Relaxed structures: Fr2Li3I2Br3

In Fr2Li3I2Br3, every Li atom was replaced by Na, K or Ag. Each began in the structure of Fr2Li3I2Br3, and the atoms and the lattice relaxed within its symmetry.

Fr2Li3I2Br3 (C2/m), relaxed in r2SCAN+SOC:
{"group": "C2/m", "cell": {"a": 16.414, "b": 4.654, "c": 10.373, "beta": 115.96}, "sites": [["Br", "2d", 0, 0.5, 0.5], ["Br", "4i", 0.0953, 0.5, 0.937], ["Fr", "4i", 0.1808, 0, 0.7348], ["I", "4i", 0.1358, 0, 0.3056], ["Li", "2a", 0, 0, 0], ["Li", "4i", 0.0422, 0.5, 0.295]]}

Fr2Li3I2Br3 (C2/m), relaxed in HSE06:
{"group": "C2/m", "cell": {"a": 16.476, "b": 4.681, "c": 10.395, "beta": 115.76}, "sites": [["Br", "2d", 0, 0.5, 0.5], ["Br", "4i", 0.0951, 0.5, 0.9355], ["Fr", "4i", 0.1818, 0, 0.7341], ["I", "4i", 0.1331, 0, 0.3011], ["Li", "2a", 0, 0, 0], ["Li", "4i", 0.0411, 0.5, 0.294]]}

Fr2Na3I2Br3 (C2/m), relaxed in PBEsol:
{"group": "C2/m", "cell": {"a": 16.485, "b": 4.825, "c": 11.674, "beta": 124.8}, "sites": [["Br", "2d", 0, 0.5, 0.5], ["Br", "4i", 0.078, 0.5, 0.9148], ["Fr", "4i", 0.167, 0, 0.7722], ["I", "4i", 0.19, 0, 0.3121], ["Na", "2a", 0, 0, 0], ["Na", "4i", 0.1037, 0.5, 0.3689]]}

Fr2Na3I2Br3 (C2/m), relaxed in r2SCAN+SOC:
{"group": "C2/m", "cell": {"a": 16.643, "b": 4.903, "c": 11.761, "beta": 124.47}, "sites": [["Br", "2d", 0, 0.5, 0.5], ["Br", "4i", 0.077, 0.5, 0.9141], ["Fr", "4i", 0.1681, 0, 0.7722], ["I", "4i", 0.1866, 0, 0.3122], ["Na", "2a", 0, 0, 0], ["Na", "4i", 0.102, 0.5, 0.3675]]}

Fr2Na3I2Br3 (C2/m), relaxed in HSE06:
{"group": "C2/m", "cell": {"a": 16.672, "b": 4.951, "c": 11.816, "beta": 124.23}, "sites": [["Br", "2d", 0, 0.5, 0.5], ["Br", "4i", 0.0786, 0.5, 0.9138], ["Fr", "4i", 0.1687, 0, 0.7702], ["I", "4i", 0.1853, 0, 0.3124], ["Na", "2a", 0, 0, 0], ["Na", "4i", 0.1006, 0.5, 0.3653]]}

Fr2K3I2Br3 (C2/m), relaxed in PBEsol:
{"group": "C2/m", "cell": {"a": 17.81, "b": 4.889, "c": 12.645, "beta": 126.11}, "sites": [["Br", "2d", 0, 0.5, 0.5], ["Br", "4i", 0.0891, 0.5, 0.9162], ["Fr", "4i", 0.1657, 0, 0.7733], ["I", "4i", 0.2045, 0, 0.3068], ["K", "2a", 0, 0, 0], ["K", "4i", 0.1054, 0.5, 0.3704]]}

Fr2K3I2Br3 (C2/m), relaxed in r2SCAN+SOC:
{"group": "C2/m", "cell": {"a": 18.053, "b": 4.967, "c": 12.812, "beta": 126.0}, "sites": [["Br", "2d", 0, 0.5, 0.5], ["Br", "4i", 0.0872, 0.5, 0.9155], ["Fr", "4i", 0.1658, 0, 0.7738], ["I", "4i", 0.2031, 0, 0.3069], ["K", "2a", 0, 0, 0], ["K", "4i", 0.1055, 0.5, 0.3712]]}

Fr2K3I2Br3 (C2/m), relaxed in HSE06:
{"group": "C2/m", "cell": {"a": 18.066, "b": 5.039, "c": 12.868, "beta": 125.66}, "sites": [["Br", "2d", 0, 0.5, 0.5], ["Br", "4i", 0.0874, 0.5, 0.9132], ["Fr", "4i", 0.1665, 0, 0.7729], ["I", "4i", 0.2023, 0, 0.3071], ["K", "2a", 0, 0, 0], ["K", "4i", 0.1058, 0.5, 0.3712]]}

Fr2Ag3I2Br3 (C2/m), relaxed in PBEsol:
{"group": "C2/m", "cell": {"a": 16.238, "b": 4.779, "c": 9.975, "beta": 114.99}, "sites": [["Ag", "2a", 0, 0, 0], ["Ag", "4i", 0.048, 0.5, 0.2661], ["Br", "2d", 0, 0.5, 0.5], ["Br", "4i", 0.1139, 0.5, 0.9569], ["Fr", "4i", 0.1666, 0, 0.726], ["I", "4i", 0.141, 0, 0.2959]]}

Fr2Ag3I2Br3 (C2/m), relaxed in r2SCAN+SOC:
{"group": "C2/m", "cell": {"a": 16.37, "b": 4.884, "c": 10.31, "beta": 115.5}, "sites": [["Ag", "2a", 0, 0, 0], ["Ag", "4i", 0.052, 0.5, 0.2765], ["Br", "2d", 0, 0.5, 0.5], ["Br", "4i", 0.1092, 0.5, 0.9541], ["Fr", "4i", 0.1673, 0, 0.7304], ["I", "4i", 0.1433, 0, 0.2997]]}

Fr2Ag3I2Br3 (C2/m), relaxed in HSE06:
{"group": "C2/m", "cell": {"a": 16.562, "b": 4.923, "c": 10.771, "beta": 117.1}, "sites": [["Ag", "2a", 0, 0, 0], ["Ag", "4i", 0.0521, 0.5, 0.2903], ["Br", "2d", 0, 0.5, 0.5], ["Br", "4i", 0.1088, 0.5, 0.9434], ["Fr", "4i", 0.1705, 0, 0.7393], ["I", "4i", 0.1365, 0, 0.2865]]}
